Relaxed structures from a DFT study of these cases:
- an O vacancy with added 2 F near the interface of amorphous Al2O3 on amorphous InGaZnO4
- an O vacancy near the interface of amorphous Al2O3 on amorphous InGaZnO4

They can include metastable forms and reference structures, such as a clean host or a free molecule. Learned potentials proposed many of the starting structures, and made any amorphous part.

A periodic cell (Al52F2Ga20In20O157Zn20), relaxed in r2SCAN:
271
Lattice="11 0 0 0 11 0 0 0 25.6374" pbc="T T T"
O 7.517 9.483 0.232
O 0.229 9.916 0.159
Ga 8.297 3.745 0.284
In 2.557 3.972 0.492
Zn 6.859 0.256 0.647
Zn 3.637 0.692 0.618
O 5.662 7.146 0.6
O 8.951 5.341 1.032
Ga 5.689 5.291 1.098
In 3.542 7.475 1.103
O 1.355 7.718 1.066
In 9.332 9.072 1.089
F 3.844 9.727 1.089
O 5.857 3.25 1.164
In 10.932 6.14 1.161
O 3.825 5.376 1.363
O 3.033 2.23 1.634
O 9.079 2.68 1.599
O 0.391 0.908 1.719
Zn 10.989 2.863 1.652
Zn 1.168 9.658 1.806
O 5.534 0.382 2.135
O 0.903 4.466 2.187
O 8.737 10.59 2.522
Ga 5.784 2.135 2.569
O 9.655 7.522 2.552
O 6.422 5.561 2.869
Zn 8.439 5.787 2.892
F 2.507 9.072 2.933
Ga 10.314 0.347 3.109
O 4.483 7.728 3.101
Ga 2.897 2.022 3.443
In 4.45 9.92 3.382
Zn 8.794 2.89 3.501
O 0.229 9.767 3.602
O 1.097 6.726 3.705
O 7.127 1.983 3.816
O 4.615 2.736 3.892
Zn 5.01 4.76 4.029
Ga 1.344 4.876 3.974
Ga 10.749 7.953 4.019
O 3.041 0.336 4.098
O 9.275 4.579 4.221
Zn 2.945 7.191 4.28
In 6.154 7.409 4.341
O 10 1.543 4.433
O 1.666 2.977 4.357
O 6.212 9.504 4.39
In 7.652 10.987 4.45
O 3.203 5.219 4.581
Zn 1.722 10.107 4.914
O 8.021 6.989 5.083
O 3.069 8.787 5.325
Ga 5.739 2.399 5.51
O 6.204 4.204 5.532
Zn 0.085 2.771 5.621
O 10.763 8.063 5.832
O 0.782 4.798 5.855
O 8.939 10.153 5.857
In 8.275 5.036 5.957
O 6.726 0.99 6.122
O 5.197 6.795 6.141
In 2.755 3.962 6.317
O 4.13 2.253 6.54
Zn 0.331 6.417 6.749
In 8.778 8.232 6.746
O 1.031 10.654 6.713
In 4.024 8.219 7.036
Zn 2.776 0.813 7.07
O 9.737 2.506 7.125
In 9.993 0.384 7.15
O 1.481 2.447 7.15
Zn 5.654 5.32 7.378
O 9.45 6.238 7.416
O 4.283 10.346 7.409
O 1.846 7.469 7.638
Ga 0.934 9.087 7.73
O 7.449 4.425 7.792
O 7.032 8.789 7.849
In 6.397 10.825 7.809
O 3.964 4.459 7.968
O 8.376 0.36 8.537
In 8.037 2.548 8.523
Ga 4.34 2.678 8.501
O 10.213 8.93 8.454
O 6.017 1.897 8.664
In 0.24 3.05 8.751
Zn 8.538 5.519 9.034
O 3.282 1.142 9.085
O 4.245 8.269 9.146
O 10.871 0.989 9.29
O 5.928 6.044 9.286
O 1.975 9.669 9.277
Ga 3.881 10.168 9.287
O 9.457 3.833 9.639
Zn 2.233 7.551 9.606
In 6.339 8.095 9.686
Zn 1.582 0.45 9.95
O 1.642 3.897 9.998
O 5.635 10.43 10
Ga 9.998 7.966 10.06
O 8.329 7.093 10.213
Ga 4.677 5.245 10.346
O 4.485 3.379 10.363
O 0.457 6.942 10.412
In 9.311 0.237 10.509
Zn 5.954 1.455 10.586
O 7.892 1.788 10.701
O 3.168 6.345 10.782
Ga 2.821 2.971 11.157
O 9.743 9.372 11.284
O 2.053 1.362 11.557
In 1.197 5.331 11.605
In 9.143 3.095 11.689
O 3.404 9.329 11.775
O 5.396 5.888 12.022
Zn 7.481 6.378 11.977
Ga 4.212 7.478 11.96
O 5.922 8.411 11.977
Zn 5.084 10.311 12.206
O 5.125 1.238 12.284
O 10.964 3.669 12.288
O 10.057 1.021 12.468
O 2.791 4.153 12.549
O 8.091 4.669 12.461
Ga 0.867 1.242 12.928
Ga 9.804 8.923 13.086
O 8.302 7.776 13.246
Ga 2.299 9.126 13.268
Zn 4.319 4.842 13.418
O 0.547 8.284 13.398
O 3.234 7.361 13.488
O 0.572 5.62 13.637
Ga 5.925 2.017 13.694
O 7.79 2.203 13.76
Ga 6.683 8.461 13.793
O 1.501 10.756 13.826
O 5.858 3.824 14.021
O 6.272 10.221 14.038
Al 0.046 4.002 14.087
Al 7.712 4.089 14.08
O 0.791 2.385 14.327
O 9.509 9.994 14.549
Al 0.638 7.001 14.634
In 9.299 1.106 14.767
O 9.401 3.827 14.846
O 7.431 5.606 15.049
O 3.086 9.254 15.071
O 5.707 7.625 15.218
O 4.102 5.703 15.314
Al 3.622 7.527 15.302
O 5.323 1.459 15.389
O 10.192 7.275 15.591
Al 1.908 10.461 15.573
O 1.959 6.788 15.735
Al 6.185 10.936 15.655
O 3.042 3.391 15.769
Al 5.793 5.722 15.827
O 0.661 4.257 15.993
Al 2.439 5.051 16.045
Al 8.631 6.519 16.029
Al 9.809 9.02 16.038
Al 1.368 2.508 16.053
O 7.83 0.319 16.211
O 2.217 0.997 16.279
O 8.161 8.279 16.317
O 0.452 9.7 16.34
Al 4.574 2.777 16.389
O 10.486 1.885 16.489
Al 9.766 3.582 16.665
O 5.707 4.13 16.774
O 5.514 9.764 16.775
Al 6.496 8.239 16.924
O 8.037 2.835 17.227
O 8.909 5.172 17.18
O 3.941 7.681 17.267
O 6.628 6.414 17.364
Al 7.248 4.357 17.614
O 2.718 10.188 17.703
Al 7.876 1.172 17.762
O 2.498 5.213 17.82
Al 4.171 9.327 17.829
O 4.261 1.96 17.907
O 1.513 2.598 18.027
Al 2.611 1.066 18.124
Al 0.975 9.611 18.053
Al 2.706 6.886 18.296
O 10.299 3.537 18.48
O 1.352 7.968 18.52
O 10.168 9.122 18.525
O 6.456 0.553 18.618
Al 10.859 1.808 18.626
Al 1.14 4.318 18.632
O 6.737 8.527 18.697
O 0.842 0.229 18.812
O 9.293 0.844 18.756
O 0.106 5.768 18.858
Al 7.191 6.815 19.14
Al 9.443 5.075 19.197
Al 10.684 7.463 19.244
O 7.459 4.772 19.32
O 8.931 6.862 19.312
Al 5.093 1.541 19.447
O 4.536 9.365 19.613
Al 9.464 10.322 19.637
Al 6.363 9.993 19.774
O 3.31 0.918 19.872
O 3.432 6.76 19.912
O 1.863 4.256 20.325
O 5.927 6.413 20.328
O 0.433 1.938 20.436
O 5.979 2.829 20.411
O 7.977 10.193 20.488
Al 0.959 0.22 20.705
Al 4.822 7.785 20.724
Al 6.136 4.647 20.768
O 2.048 9.774 20.822
O 5.548 0.383 20.855
O 9.769 4.73 20.923
Al 3.734 10.497 20.918
Al 2.933 5.495 21.03
O 0.1 7.496 20.971
O 10.428 10.39 21.07
O 6.182 8.805 21.434
Al 1.289 3.017 21.468
O 4.356 4.587 21.597
Al 1.653 8.187 21.745
Al 6.584 1.695 21.787
Al 0.043 5.808 21.798
O 3.592 8.251 21.989
O 1.811 6.294 22.134
Al 7.578 9.632 22.114
O 8.257 2.361 22.216
O 7.185 4.881 22.268
Al 8.863 4.212 22.367
O 0.998 0.475 22.528
O 2.681 2.472 22.497
O 0.431 3.995 22.627
O 3.85 10.942 22.726
Al 4.125 3.408 22.903
Al 10.592 10.248 22.856
O 6.978 0.127 22.973
O 9.04 9.088 22.976
O 5.62 2.483 23.081
O 9.773 5.965 23.071
O 0.748 8.856 23.248
Al 2.467 0.865 23.304
O 5.007 6.424 23.544
Al 4.124 7.891 23.616
Al 6.564 5.761 23.688
Al 5.34 10.816 23.687
Al 8.69 1.733 23.837
Al 9.248 7.475 23.759
O 9.987 0.548 24.151
O 9.307 3.552 24.173
O 7.553 7.171 24.182
O 5.351 9.115 24.198
Al 0.088 3.938 24.321
O 4.045 3.502 24.676
O 2.81 7.995 24.746
O 2.158 0.538 24.977
Al 5.739 2.708 24.972
Al 1.026 8.365 24.972
O 5.209 0.869 25.111
O 6.677 4.587 25.053
O 7.507 1.969 25.16
O 0.981 5.152 25.207
O 10.218 7.676 25.231
Al 6.518 8.22 25.186
O 0.563 2.577 25.339
Al 0.429 0.753 25.468

A periodic cell (Al52F2Ga20In20O157Zn20), relaxed in HSE06:
271
Lattice="11 0 0 0 11 0 0 0 25.6374" pbc="T T T"
O 7.544 9.461 0.238
O 0.267 9.937 0.245
Ga 8.28 3.718 0.306
In 2.535 3.956 0.419
Zn 6.813 0.217 0.574
Zn 3.654 0.719 0.602
O 5.661 7.14 0.609
O 8.959 5.304 1.049
In 3.523 7.379 1.037
Ga 5.677 5.255 1.06
O 1.391 7.772 1.144
In 9.373 9.096 1.105
O 5.866 3.209 1.151
In 10.93 6.16 1.156
O 3.821 5.327 1.291
F 3.32 9.767 1.333
O 2.999 2.275 1.558
O 9.042 2.666 1.633
Zn 10.942 2.904 1.642
O 0.356 0.969 1.737
Zn 1.418 9.739 1.874
O 5.379 0.333 1.981
O 0.874 4.493 2.187
Ga 5.685 2.052 2.527
O 9.659 7.485 2.518
O 8.796 10.553 2.549
O 6.353 5.554 2.851
Zn 8.443 5.721 2.918
O 4.223 7.807 2.995
Ga 10.359 0.296 3.124
Ga 2.8 1.968 3.34
Zn 8.734 2.747 3.542
O 0.348 9.682 3.509
In 4.394 9.931 3.454
O 2.651 0.155 3.577
O 7.053 1.841 3.75
O 1.114 6.718 3.709
O 4.513 2.668 3.823
O 6.309 9.277 3.93
Zn 4.991 4.61 4.01
Ga 1.375 4.86 3.954
Ga 10.746 7.922 3.959
O 9.222 4.447 4.235
In 6.063 7.29 4.204
O 1.656 2.951 4.339
Zn 2.917 7.159 4.297
In 7.494 10.866 4.372
O 10.045 1.417 4.539
O 3.211 5.194 4.561
F 5.102 0.374 4.867
O 7.912 6.863 5.043
Zn 1.645 10.158 4.972
O 3.097 8.902 5.141
Ga 5.727 2.211 5.486
O 6.171 4.071 5.484
Zn 0.109 2.869 5.637
O 10.676 8.038 5.749
O 8.821 10.017 5.697
O 0.836 4.828 5.835
In 8.202 4.956 5.934
O 5.088 6.83 6.051
O 7.069 1.144 6.259
In 2.794 3.947 6.305
O 4.153 2.24 6.581
In 9.784 0.478 6.741
Zn 0.312 6.457 6.706
In 8.728 8.146 6.676
O 0.911 10.699 6.697
In 3.959 8.289 6.954
O 9.777 2.552 7.109
Zn 2.746 0.878 7.163
O 1.505 2.49 7.17
Zn 5.614 5.355 7.337
O 9.422 6.191 7.353
O 4.281 10.372 7.361
O 1.827 7.614 7.557
O 7.395 4.411 7.774
O 7.03 8.793 7.789
Ga 0.864 9.206 7.824
In 6.468 10.842 7.784
O 3.969 4.462 7.944
O 8.508 0.364 8.461
In 8.045 2.523 8.463
Ga 4.393 2.7 8.526
O 10.173 8.85 8.451
O 6.046 1.878 8.713
In 0.242 3.015 8.784
Zn 8.528 5.498 8.991
O 3.336 1.137 9.12
O 4.223 8.294 9.061
O 5.896 6.09 9.246
Ga 3.919 10.186 9.227
O 1.984 9.719 9.289
O 10.981 1.074 9.502
O 9.424 3.806 9.61
Zn 2.241 7.567 9.552
In 6.315 8.12 9.631
O 5.7 10.372 9.899
O 1.627 3.915 10.013
Zn 1.671 0.466 10.084
Ga 9.979 7.934 10.061
O 8.309 7.074 10.191
Ga 4.677 5.288 10.341
O 4.471 3.434 10.35
O 0.467 6.94 10.394
In 9.392 0.211 10.452
Zn 6.047 1.333 10.597
O 7.965 1.706 10.693
O 3.186 6.406 10.764
Ga 2.825 3.026 11.171
O 9.748 9.358 11.277
In 1.184 5.349 11.604
O 2.147 1.407 11.667
In 9.148 3.071 11.67
O 3.382 9.355 11.825
O 5.406 5.918 12.007
Zn 7.488 6.358 11.957
Ga 4.206 7.507 11.971
O 5.892 8.447 11.99
O 5.195 1.224 12.285
O 10.937 3.703 12.283
Zn 5.026 10.316 12.34
O 8.084 4.637 12.447
O 2.805 4.235 12.528
O 10.085 1.026 12.556
Ga 0.896 1.255 12.979
Ga 9.794 8.915 13.078
O 8.285 7.779 13.226
Ga 2.282 9.123 13.312
Zn 4.336 4.879 13.421
O 0.537 8.282 13.419
O 3.248 7.369 13.51
O 0.584 5.625 13.642
Ga 5.936 2.034 13.71
O 7.791 2.212 13.788
Ga 6.672 8.453 13.79
O 1.495 10.754 13.878
O 5.861 3.838 14.028
Al 0.045 4.014 14.077
Al 7.726 4.091 14.081
O 6.251 10.205 14.076
O 0.87 2.455 14.325
O 9.493 9.974 14.545
Al 0.638 6.993 14.648
In 9.294 1.087 14.748
O 9.414 3.856 14.848
O 7.437 5.601 15.062
O 3.073 9.244 15.103
O 5.719 7.621 15.234
O 4.107 5.706 15.338
Al 3.62 7.52 15.322
O 5.322 1.464 15.395
O 10.181 7.262 15.587
Al 1.901 10.452 15.622
O 1.958 6.782 15.748
Al 6.182 10.942 15.679
O 3.049 3.398 15.805
Al 5.801 5.714 15.838
O 0.661 4.267 16.036
Al 9.806 9.003 16.012
Al 1.37 2.521 16.062
Al 2.438 5.051 16.069
Al 8.625 6.512 16.052
O 7.829 0.325 16.212
O 2.207 1.002 16.3
O 8.171 8.274 16.346
O 10.484 1.888 16.449
Al 4.579 2.779 16.406
O 0.43 9.689 16.37
Al 9.784 3.585 16.66
O 5.719 4.126 16.788
O 5.514 9.764 16.795
Al 6.496 8.234 16.933
O 8.051 2.836 17.237
O 8.919 5.169 17.197
O 3.94 7.678 17.28
O 6.643 6.41 17.37
Al 7.263 4.354 17.619
O 2.704 10.18 17.702
Al 7.891 1.174 17.761
O 2.496 5.218 17.842
Al 4.164 9.325 17.834
O 4.265 1.951 17.916
O 1.509 2.594 18.043
Al 2.609 1.066 18.132
Al 0.96 9.601 18.082
Al 2.708 6.887 18.312
O 10.306 3.536 18.487
O 1.355 7.962 18.547
O 6.472 0.556 18.625
Al 10.87 1.813 18.649
Al 1.135 4.319 18.637
O 10.186 9.117 18.588
O 6.721 8.514 18.709
O 0.844 0.227 18.833
O 9.306 0.844 18.758
O 0.108 5.766 18.898
Al 7.195 6.808 19.146
Al 9.445 5.074 19.208
O 7.458 4.772 19.327
O 8.933 6.857 19.326
Al 10.685 7.461 19.28
Al 5.102 1.533 19.448
O 4.533 9.367 19.62
Al 9.476 10.333 19.655
Al 6.363 9.992 19.776
O 3.318 0.907 19.87
O 3.448 6.76 19.92
O 1.868 4.257 20.333
O 5.94 6.415 20.346
O 0.44 1.94 20.448
O 5.982 2.828 20.412
O 7.98 10.177 20.482
Al 0.955 0.222 20.721
Al 4.83 7.786 20.727
Al 6.142 4.647 20.772
O 2.038 9.771 20.838
O 5.557 0.384 20.857
O 9.763 4.732 20.941
Al 3.724 10.488 20.911
Al 2.936 5.499 21.031
O 0.093 7.499 21.008
O 10.417 10.413 21.099
Al 1.296 3.02 21.473
O 6.177 8.816 21.451
O 4.362 4.595 21.599
Al 6.599 1.694 21.776
Al 0.047 5.802 21.809
Al 1.647 8.189 21.771
O 3.595 8.249 21.997
O 1.816 6.297 22.135
Al 7.596 9.625 22.108
O 8.268 2.356 22.216
O 7.186 4.879 22.28
Al 8.858 4.204 22.374
O 0.998 0.485 22.535
O 2.691 2.466 22.488
O 0.441 3.999 22.633
O 3.841 10.932 22.711
Al 4.14 3.393 22.878
Al 10.6 10.259 22.878
O 6.992 0.117 22.96
O 9.048 9.082 22.984
O 5.636 2.48 23.062
O 9.794 5.959 23.1
Al 2.468 0.865 23.302
O 0.759 8.877 23.284
O 5.027 6.45 23.569
Al 4.132 7.906 23.62
Al 5.346 10.807 23.635
Al 6.574 5.764 23.695
Al 8.701 1.734 23.837
Al 9.274 7.477 23.776
O 9.992 0.545 24.17
O 9.295 3.55 24.175
O 7.574 7.163 24.195
O 5.348 9.128 24.234
Al 0.065 3.961 24.318
O 4.058 3.5 24.642
O 2.813 8.008 24.759
Al 5.742 2.697 24.947
O 2.156 0.556 24.974
O 5.198 0.863 25.046
Al 1.031 8.427 25.027
O 7.506 1.96 25.145
O 6.672 4.585 25.061
O 0.971 5.165 25.211
O 10.251 7.696 25.249
Al 6.532 8.205 25.195
O 0.548 2.599 25.334
Al 0.434 0.766 25.5
